Relaxed structures: Pnma YCuS2(101) on P4/nmm SnO(001)

1 cell of YCuS2(101) on 4 of SnO(001), with [010] along [100]; the film is strained by +2.8% and −3.4% in the plane and +0.1% along its normal. The learned potential PET-MAD placed the film on the substrate, for up to three pairs of terminations. DFT then relaxed up to 6 Å on each side of the interface, with the rest of the substrate held and the rest of the film rigid, and the same atoms of each slab alone.

The strained slab of Pnma YCuS2(101) alone (16 Cu, 32 S and 16 Y atoms), relaxed in r2SCAN+rVV10:
64
Lattice="3.7972 0 0 0 15.1889 0 0 0 35.84" pbc="T T F"
S 0.375 0.938 6.781
Cu 0.375 3.062 7.426
S 0.376 10.432 7.741
Cu 2.275 11.639 7.851
S 2.273 3.948 8.231
Y 2.274 1.046 8.533
Y 2.275 8.763 8.847
S 2.275 13.485 9.095
S 0.376 7.122 9.626
Y 0.375 4.324 10.177
Y 0.377 12.047 10.22
S 0.376 1.568 10.616
S 2.275 10.155 11.099
Cu 0.377 8.665 11.327
Cu 2.276 2.288 11.824
S 2.274 4.583 12.02
S 0.378 13.372 12.526
Cu 0.381 0.469 12.677
Cu 2.28 9.204 13.222
S 0.379 7.797 13.471
S 2.278 1.139 13.915
Y 2.279 5.969 14.322
Y 2.277 13.509 14.364
S 2.274 10.814 14.845
S 0.38 4.422 15.341
Y 0.377 1.729 15.821
Y 0.375 9.27 15.867
S 0.378 14.1 16.273
S 2.276 7.441 16.718
Cu 0.38 6.039 16.962
Cu 2.276 14.773 17.512
S 2.276 1.871 17.658
S 0.378 10.673 18.181
Cu 0.381 12.959 18.332
Cu 2.28 6.504 18.877
S 0.379 5.097 19.126
S 2.278 13.628 19.57
Y 2.279 3.269 19.977
Y 2.277 10.809 20.019
S 2.274 8.114 20.5
S 0.38 1.722 20.997
Y 0.375 6.57 21.522
Y 0.377 14.218 21.477
S 0.378 11.4 21.928
S 2.276 4.741 22.373
Cu 0.38 3.339 22.617
Cu 2.276 12.073 23.167
S 2.276 14.36 23.313
S 0.378 7.948 23.822
Cu 0.384 10.245 24.01
Cu 2.287 3.869 24.515
S 0.382 2.371 24.741
S 2.279 10.947 25.231
Y 2.281 0.494 25.61
Y 2.277 8.19 25.669
S 2.278 5.41 26.223
S 0.383 14.243 26.741
Y 0.379 3.769 26.985
Y 0.377 11.513 27.283
S 0.379 8.586 27.595
Cu 0.38 0.892 27.994
S 2.279 2.113 28.112
Cu 2.281 9.508 28.399
S 2.275 11.616 29.037
